Relaxed structures: amorphous As34Ge27Te39

A learned potential made each cell by melting and quenching, and DFT then relaxed it at 0 K.

A cell of the glass, with its volume free (As34Ge27Te39), relaxed in r2SCAN+rVV10:
100
Lattice="14.5369 0 0 0 14.5369 0 0 0 14.5369" pbc="T T T"
Te 2.413 0.802 0.136
Ge 10.182 2.856 0.131
As 7.737 6.202 0.095
Te 11.502 5.243 0.232
As 2.185 6.62 0.201
Te 5.394 5.597 0.971
Ge 6.913 11.532 1.01
Ge 1.515 13.105 1.114
Ge 9.431 11.527 1.349
Te 0.825 4.719 1.35
Te 5.57 9.379 1.368
As 13.599 12.89 1.423
As 7.745 0.184 1.567
As 5.639 13.452 1.813
Ge 7.672 7.913 1.859
Te 11.781 1.61 1.964
Ge 6.218 2.149 1.955
Te 8.586 3.561 2.262
Te 10.101 9.106 2.265
Te 13.707 10.951 3.134
As 10.565 12.867 3.084
Te 2.483 13.189 3.68
Te 2.595 1.527 3.826
As 7.169 6.508 3.787
Te 13.073 7.206 3.763
As 8.643 14.277 3.819
As 9.942 1.922 3.861
Te 2.333 9.324 3.961
As 12.026 4.885 4.292
Te 3.073 4.986 4.286
Ge 10.177 10.803 4.434
As 14.144 3.588 4.478
As 4.587 10.184 4.972
Ge 0.159 12.542 4.989
Ge 5.847 8.086 5.14
Te 12.864 14.395 5.093
As 9.09 7.295 5.171
Te 6.531 1.826 5.359
Te 7.812 11.05 5.412
As 0.929 5.187 5.823
Ge 4.024 1.627 6.015
Ge 4.104 6.643 6.067
Ge 13.25 8.326 6.1
Ge 13.519 2.106 6.332
Ge 1.038 9.204 6.268
Te 11.485 10.207 6.638
Ge 11.507 5.036 6.694
As 7.683 8.698 6.675
Te 8.958 5.364 6.912
As 1.185 11.579 7.032
Te 3.534 13.822 7.084
Te 9.633 14.179 7.255
Ge 7.147 0.368 7.42
As 11.451 2.737 7.512
As 2.552 7.816 7.642
Te 4.311 9.768 7.667
Ge 3.723 3.346 7.807
Te 5.422 5.28 7.848
As 5.823 12.825 7.81
As 0.825 1.726 7.871
As 1.407 4.13 8.1
Te 13.037 6.656 8.082
As 12.726 14.165 8.727
Ge 14.362 12.311 9.022
As 7.045 1.876 9.353
Te 8.708 10.656 9.532
As 12.393 3.242 9.734
Ge 9.342 13.193 9.661
As 14.042 1.36 9.938
Te 4.442 1.931 9.898
Te 12.579 10.728 10.16
As 5.485 13.135 10.243
As 11.642 13.171 10.738
As 10.346 2.252 10.821
Te 1.538 13.08 10.825
Ge 3.498 6.193 10.949
As 7.519 14.488 10.879
Ge 6.647 11.071 11.036
Te 7.195 5.103 11.065
Te 1.724 8.298 11.065
Te 1.765 4.069 11.52
Te 5.4 8.86 11.706
As 14.04 5.403 11.84
As 10.998 5.927 12.246
Ge 9.251 4.059 12.315
Ge 0.77 10.982 12.323
Ge 7.436 7.306 12.435
Te 9.888 8.25 12.392
As 10.971 1.136 12.899
Ge 0.486 7.337 13.111
Te 7.356 12.43 13.144
As 3.63 5.204 13.364
Te 13.461 1.514 13.544
Te 10.67 11.866 13.605
Te 6.01 1.954 13.752
Ge 13.752 4.133 13.89
Ge 13.294 11.355 13.957
As 4.782 14.167 14.033
Te 2.59 11.106 14.394
Te 13.227 8.691 14.467

A cell of the glass, with its volume free (As34Ge27Te39), relaxed in r2SCAN+rVV10:
100
Lattice="14.3772 0 0 0 14.3772 0 0 0 14.3772" pbc="T T T"
As 11.704 2.992 0.041
Te 9.128 12.996 0.048
Te 2.409 7.357 0.229
Ge 2.697 1.514 0.335
Te 14.18 8.648 0.741
As 2.216 12.436 0.827
As 3.533 3.737 1.016
As 9.621 7.427 0.997
As 5.652 7.612 0.988
Ge 9.693 3.86 1.143
As 1.387 5.04 1.063
Te 7.882 2.007 1.306
Ge 12.752 12.258 1.546
As 11.059 14.086 1.536
As 11.686 10.086 1.637
As 8.335 10.501 1.827
As 6.085 11.532 1.756
Te 13.463 2.86 1.981
As 1.667 0.118 2.117
As 7.649 8.084 2.391
Ge 3.815 8.377 2.541
As 1.467 10.871 2.59
As 9.779 4.741 3.415
Ge 1.737 5.442 3.527
Ge 7.269 5.531 3.626
As 14.184 12.447 3.634
Te 3.796 14.279 3.681
Ge 7.985 1.673 3.844
Ge 11.062 10.95 3.849
Ge 11.724 6.396 3.893
As 10.642 13.467 3.889
Te 4.14 6.166 4.119
Te 5.463 10.447 4.076
Ge 3.211 11.757 4.092
Te 8.016 13.473 4.188
Te 5.823 3.07 4.464
Te 0.548 7.677 4.485
Ge 13.118 2.613 4.693
Te 1.471 3.086 4.675
As 9.947 2.774 4.869
Te 8.997 9.919 5.027
As 13.179 10.648 5.087
Ge 10.053 7.549 5.565
As 7.86 6.24 5.984
Te 12.459 4.969 6.146
Te 2.151 11.511 6.421
Ge 8.558 3.97 6.613
Te 13.876 0.167 6.661
Ge 0.107 6.558 6.809
Ge 12.722 12.217 6.959
Ge 3.039 14.027 7.018
As 6.337 2.928 7.08
Te 5.758 13.363 7.24
Te 10.14 12.477 7.341
Ge 5.556 5.404 7.369
Te 2.324 5.184 7.623
Te 10.962 8.28 7.901
Te 7.116 9.41 8.434
As 4.496 9.596 8.472
As 10.011 0.396 8.639
Ge 12.479 0.901 8.749
Ge 1.511 2.771 8.715
As 14.34 8.119 8.736
Te 9.851 4.102 8.885
Ge 8.897 6.807 9.045
Ge 4.783 11.994 9.185
As 1.486 10.851 9.395
Te 13.258 11.369 9.507
Te 13.381 3.228 9.596
Ge 1.999 7.008 9.633
Ge 7.383 3.187 9.715
Te 2.537 13.299 9.827
Te 6.183 5.569 10.014
Te 4.609 1.583 10.091
As 13.599 13.918 10.436
Ge 12.973 6.728 10.528
As 3.9 8.335 10.584
Ge 7.771 10.395 10.799
As 10.053 11.301 10.765
As 9.51 13.755 10.895
Ge 2.525 3.096 11.086
As 9.897 7.578 11.288
Te 6.019 12.178 11.47
Te 0.881 5.717 11.589
Te 2.067 9.839 11.743
Te 8.107 2.473 12.19
As 7.694 8.369 12.217
Te 11.74 14.354 12.162
As 10.112 5.338 12.319
Ge 5.599 1.999 12.435
Te 1.026 1.694 12.733
Te 12.597 8.566 12.664
Te 4.309 4.349 12.925
As 10.63 11.104 13.211
Te 12.335 5.524 13.766
Te 14.342 12.578 13.87
As 8.959 9.408 14.019
Te 4.898 0.214 14.149
As 8.48 5.569 14.166
Te 5.035 9.916 14.303

A cell of the glass, with its volume free (As34Ge27Te39), relaxed in r2SCAN+rVV10:
100
Lattice="14.4884 0 0 0 14.4884 0 0 0 14.4884" pbc="T T T"
As 12.466 10.831 0.086
Ge 11.02 8.85 0.406
Te 1.106 6.638 0.586
Te 9.135 13.18 0.693
Te 3.167 2.882 0.834
Ge 1.447 9.211 1.001
Te 12.044 4.278 1.493
Te 5.397 8.144 1.578
Te 7.83 3.222 1.715
Ge 10.284 2.396 1.753
Ge 11.282 12.133 1.853
Te 2.321 13.313 1.937
As 4.737 5.711 2.23
Ge 0.886 2.205 2.293
Te 13.969 10.219 2.328
Ge 3.345 9.424 2.569
Te 6.587 11.665 2.706
As 12.74 13.983 2.693
Ge 7.51 14.288 2.74
Ge 2.392 6.242 2.803
Ge 11.021 8.314 2.791
As 4.511 1.798 2.915
Ge 4.042 11.706 3.23
As 9.416 6.496 3.325
Ge 10.909 0.925 3.626
As 2.441 0.695 3.766
Te 10.245 10.612 3.768
As 11.444 5.162 3.946
Te 13.104 7.264 3.898
Te 1.451 4.149 4.173
As 2.363 8.112 4.422
As 5.518 5.614 4.531
Ge 4.081 3.564 4.634
As 9.212 13.967 4.655
Te 6.122 9.19 4.905
As 12.735 12.964 4.948
As 0.337 11.632 5.07
Te 8.269 3.39 5.285
As 5.916 0.516 5.385
Te 12.233 2.282 5.431
As 3.563 11.461 5.647
As 4.295 7.385 5.799
Te 9.227 7.237 5.863
As 13.739 0.299 6.278
As 8.177 1.005 6.339
As 1.904 13.149 6.377
Ge 5.417 12.794 6.511
Te 4.41 2.18 6.827
As 11.068 5.529 6.887
Te 7.226 10.937 6.916
As 13.931 10.314 7.049
Te 0.692 5.412 7.366
Ge 8.654 5.008 7.454
Te 11.659 11.413 7.699
Ge 1.082 11.739 8.245
Ge 12.623 13.767 8.319
Ge 0.726 2.963 8.541
Te 11.384 7.404 8.736
Te 4.403 13.795 8.675
As 4.344 5.582 9.136
Te 6.294 7.277 9.125
Te 2.716 9.868 9.106
Te 8.375 13.279 9.124
As 0.484 7.203 9.232
Te 10.586 0.595 9.297
Te 12.564 3.004 9.263
Te 7.304 2.797 9.718
Ge 4.461 11.545 9.953
Te 0.109 13.374 10.027
As 9.244 4.48 10.249
As 13.08 6.284 10.527
As 10.115 9.763 10.491
As 6.619 10.512 10.481
Ge 12.653 9.953 10.595
Ge 1.45 3.891 10.816
Ge 5.343 4.094 10.837
Te 2.438 6.422 10.936
Ge 7.923 6.429 11.114
Te 3.534 2.298 11.34
As 7.659 12.488 11.552
As 5.744 14.106 11.741
Ge 12.294 2.77 11.911
As 3.666 12.767 11.895
Te 11.095 11.685 12.012
As 13.29 8.017 12.232
Ge 9.531 8.099 12.18
Te 5.417 9.259 12.421
As 8.784 1.61 12.524
As 10.012 3.737 12.579
Te 6.308 5.402 12.879
Te 14.433 3.926 12.953
Te 12.594 0.468 13.188
Te 1.593 10.329 13.167
As 11.414 6.973 13.363
As 4.045 11.143 13.697
Ge 6.775 2.473 13.863
Ge 3.106 0.44 14.099
Ge 10.276 0.909 14.295
Te 8.493 9.206 14.323
Te 5.765 14.349 14.394

A cell of the glass, with its volume free (As34Ge27Te39), relaxed in r2SCAN+rVV10:
100
Lattice="14.5706 0 0 0 14.5706 0 0 0 14.5706" pbc="T T T"
Te 10.9 7.721 0.351
Te 0.126 6.665 0.99
Te 8.743 13.568 1.123
Te 4.351 14.371 1.141
Ge 0.539 1.506 1.723
Ge 11.538 1.69 1.662
Ge 5.34 3.892 1.726
As 6.825 5.942 1.688
Te 5.145 7.964 1.709
Te 9.869 11.026 1.75
Te 9.511 3.524 2.145
Te 2.841 4.47 2.107
Te 14.054 13.679 2.204
Te 2.778 11.099 2.326
Ge 10.545 6.22 2.507
Ge 13.023 5.443 2.734
Ge 2.639 0.715 2.856
As 6.218 2.16 3.305
Te 13.442 2.829 3.37
Ge 1.64 13.13 3.57
Ge 6.147 9.268 3.765
Te 13.34 10.516 3.838
Ge 8.253 10.684 3.789
Ge 4.02 10.405 4.491
Te 7.158 12.951 4.552
Te 11.292 14.118 4.636
Te 4.066 1.76 4.754
As 5.141 5.782 4.77
Te 9.408 3.983 4.882
Te 14.33 6.09 4.947
Ge 6.791 3.876 4.987
Te 10.664 7.881 5.084
Te 2.614 8.345 5.316
Ge 11.551 11.633 5.388
Te 6.766 7.578 5.655
As 9.588 10.195 5.826
As 3.939 12.335 6.043
As 1.421 12.624 5.994
As 9.332 0.448 6.132
As 14.413 9.918 6.197
Ge 13.002 7.871 6.335
As 1.181 0.514 6.485
As 8.394 12.831 6.897
Ge 4.409 5.009 7.046
As 2.277 3.71 7.134
Te 6.345 3.304 7.5
Te 12.692 11.258 7.722
Ge 3.068 8.743 7.847
As 13.346 4.729 8.016
As 1.09 5.655 7.999
As 3.109 0.38 8.081
Te 10.734 1.556 8.14
Te 4.57 10.892 8.135
Te 6.296 13.95 8.052
As 8.879 6.041 8.206
As 14.176 0.152 8.439
As 12.507 6.971 8.617
Te 8.87 8.61 8.83
Te 4.367 6.775 8.984
As 2.834 2.548 9.271
As 1.279 9.493 9.4
Te 1.584 13.246 9.419
As 7.28 1.081 9.821
Ge 0.427 2.125 9.811
Te 10.035 12.224 9.842
As 10.463 4.963 9.87
As 7.137 5.515 9.936
Ge 9.574 0.256 10.062
Ge 14.44 7.61 10.079
As 13.641 4.098 10.404
As 1.144 5.524 10.501
As 8.554 3.747 10.971
Ge 8.234 7.445 11.041
Te 2.957 9.054 11.383
As 6.727 12.04 11.537
As 12.645 14.097 11.546
As 3.983 0.218 11.787
As 10.389 6.523 11.815
Ge 6.43 14.486 11.81
As 9.053 11.47 12.131
As 3.469 12.28 12.055
Te 0.397 0.892 12.243
As 10.619 0.905 12.196
Te 13.478 8.872 12.197
Te 5.105 4.868 12.495
Te 6.909 8.468 13.019
As 9.213 4.798 13.133
Ge 9.965 13.39 13.402
Ge 12.804 6.43 13.511
Ge 1.313 9.361 13.513
Te 1.382 12.149 13.596
Te 7.507 1.382 13.748
Te 12.433 12.639 13.7
Ge 7.117 6.001 13.791
Te 5.4 11.613 13.758
As 3.444 1.367 13.874
Ge 5.361 2.852 14.067
Ge 0.266 2.87 14.163
Te 12.272 3.374 14.178
Ge 1.888 5.021 14.204

A cell of the glass, with its volume free (As34Ge27Te39), relaxed in r2SCAN+rVV10:
100
Lattice="14.3901 0 0 0 14.3901 0 0 0 14.3901" pbc="T T T"
As 8.832 4.077 0
As 12.981 3.477 0.118
Te 7.594 7.93 0.084
Te 10.619 12.447 0.443
Te 2.896 3.337 0.792
Ge 2.095 5.898 0.819
As 14.133 14.283 1.002
Ge 3.685 9.83 1.161
As 11.364 8.43 1.358
As 5.931 10.829 1.517
Te 4.848 13.269 1.474
Ge 13.812 8.308 1.773
Te 4.107 7.412 2.175
Te 1.664 1.365 2.398
Ge 8.655 4.027 2.497
Te 2.051 11.485 2.455
Te 12.21 0.672 2.713
Ge 5.829 2.207 2.79
Ge 13.799 2.922 2.797
Te 0.252 5.987 2.775
As 13.028 11.439 2.924
Te 8.478 1.561 3.137
Te 10.911 5.044 3.398
Te 6.35 4.743 3.542
As 0.334 9.796 3.559
Te 7.831 8.549 3.899
Te 8.389 12.785 3.993
Ge 5.781 13.276 3.964
Te 10.937 10.286 4.073
Ge 2.493 7.163 4.537
Ge 13.121 13.274 4.615
Te 3.023 4.516 4.877
As 5.038 11.192 5.064
Te 5.062 1.027 5.342
As 13.866 3.505 5.295
Ge 7.446 10.715 5.262
As 0.949 14.256 5.313
Ge 11.464 3.578 5.574
Te 12.046 8.243 5.622
As 10.423 1.326 5.786
Ge 9.842 6.716 5.778
Ge 7.01 6.927 5.92
Te 4.56 8.176 6.411
As 11.386 12.753 6.606
As 14.077 1.473 6.65
As 7.091 0.295 7.117
Te 13.494 11.142 7.086
Te 8.568 2.486 7.208
As 2.616 10.913 7.224
Te 0.77 6.646 7.327
As 4.67 12.286 7.256
Ge 1.136 12.852 7.335
Ge 3.273 3.595 7.417
Te 10.948 5.055 7.635
Ge 8.101 10.519 7.638
As 11.917 0.593 7.658
Te 6.018 4.608 7.845
Te 8.397 7.982 8.103
Ge 4.501 6.673 8.523
Ge 1.116 2.32 8.582
As 10.06 11.521 8.692
As 2.428 5.456 8.944
As 6.01 10.999 8.895
As 8.934 13.601 9.14
As 5.687 0.546 9.191
Te 13.41 7.728 9.187
As 2.175 9.85 9.441
Te 1.575 14.256 9.458
As 14.062 10.212 9.622
Te 13.301 3.114 9.973
As 6.8 12.936 10.242
Ge 5.769 3.934 10.387
As 7.269 2.007 10.503
As 5.524 7.761 10.495
Te 12.576 13.218 10.892
Te 8.974 5.628 11.044
Te 3.313 3.206 11.168
Te 2.996 11.468 11.381
Ge 10.043 13.857 11.362
Te 10.388 9.655 11.676
Ge 12.712 1.281 11.753
As 10.343 1.94 11.826
As 6.465 5.865 11.804
Te 3.381 7.365 11.998
Te 3.874 0.694 12.364
Ge 6.316 1.497 12.714
As 13.248 7.084 12.663
Ge 9.589 7.44 12.849
Ge 8.749 12.26 12.896
Ge 4.118 9.674 13.025
Te 0.212 4.879 13.052
Te 14.096 10.749 13.274
Ge 6.639 10.275 13.501
As 14.315 1.614 13.621
As 0.549 8.379 13.972
Ge 11.618 10.216 13.981
As 9.932 1.833 14.229
Te 7.825 0.046 14.306
Te 6.237 3.593 14.327
As 11.427 6.483 14.252

A cell of the glass, with its volume free (As34Ge27Te39), relaxed in r2SCAN+rVV10:
100
Lattice="14.4421 0 0 0 14.4421 0 0 0 14.4421" pbc="T T T"
Ge 5.982 7.324 0.058
Ge 8.112 12.813 0.161
As 13.146 2.23 0.566
As 4.574 5.385 0.674
Te 2.473 7.009 0.658
As 8.554 2.057 0.925
Te 5.113 11.049 0.976
Te 4.715 0.141 1.093
Ge 1.953 1.921 1.375
Ge 10.332 3.781 1.416
As 0.284 3.669 1.78
Te 12.547 8.673 1.848
Te 6.502 8.892 2.066
As 0.573 14.423 2.13
Ge 9.855 8.905 2.272
Te 1.114 10.614 2.261
Te 9.14 6.025 2.355
Ge 12.927 11.346 2.355
Ge 6.52 12.987 2.37
As 4.083 2.155 2.638
Te 10.05 12.896 2.877
Ge 9.301 0.996 3.044
As 2.18 12.848 3.108
Te 11.184 2.707 3.684
As 4.824 5.404 4.142
Te 3.475 9.041 4.079
As 2.344 5.183 4.602
Te 12.815 5.63 4.552
Ge 12.812 8.386 4.62
Ge 10.296 6.084 4.736
Te 3.106 1.045 4.899
Te 7.596 0.778 4.992
Te 6.479 11.301 4.958
As 5.362 7.555 5.137
Te 9.933 8.627 5.147
As 1.221 8.324 5.243
Ge 0.989 12.821 5.316
Ge 8.812 12.784 5.383
Te 13.995 0.733 5.481
As 13.632 11.144 5.727
As 5.539 3.858 6.018
As 11.567 13.965 6.033
Ge 3.139 3.394 6.076
Te 8.924 4.389 6.148
Ge 5.275 13.287 6.405
As 1.865 6.436 6.659
Te 2.831 12.173 7.115
Ge 4.197 7.056 7.172
As 0.702 9.793 7.191
Ge 6.909 9.7 7.516
Te 10.95 1.449 7.743
As 7.8 6.154 7.746
As 12.615 12.388 7.651
Te 13.228 8.061 7.801
Ge 13.536 1.604 7.993
As 10.608 10.901 8.008
Ge 2.495 0.469 8.11
As 5.503 5.171 8.061
As 14.126 4.006 8.174
Te 4.418 9.218 8.544
Te 2.288 3.46 8.583
Te 6.255 12.091 8.737
As 8.359 13.717 8.661
Ge 12.122 9.663 9.545
Te 0.327 0.053 9.623
Te 8.533 4.797 9.884
As 9.602 12.021 9.965
As 5.689 1.962 10.102
Te 8.066 9.028 10.22
Te 3.892 0.076 10.353
Te 12.988 3.758 10.511
Ge 7.497 0.355 10.723
Te 1.226 6.751 10.687
Te 11.04 7.679 10.889
Te 1.467 9.482 10.861
As 13.441 11.33 10.931
Te 11.593 13.357 11.024
Ge 7.21 6.638 11.185
As 4.735 6.842 11.207
Ge 13.194 6.244 11.414
Te 9.404 1.923 11.686
As 1.928 3.95 12.385
Ge 6.942 10.168 12.394
Te 6.367 12.927 12.436
Te 5.876 2.888 12.562
Ge 4.211 4.874 12.736
As 4.77 8.699 12.855
As 14.298 1.2 13.02
As 13.044 10.252 13.113
Te 2.13 12.232 13.135
As 2.246 1.704 13.34
Te 8.246 6.443 13.539
Ge 1.075 9.796 13.583
As 11.803 3.934 13.827
Te 9.18 10.51 13.797
Te 10.096 0.333 13.887
As 13.053 6.066 13.9
Ge 0.848 5.082 14.306
Ge 0.193 13.53 14.296
As 12.561 12.219 14.437
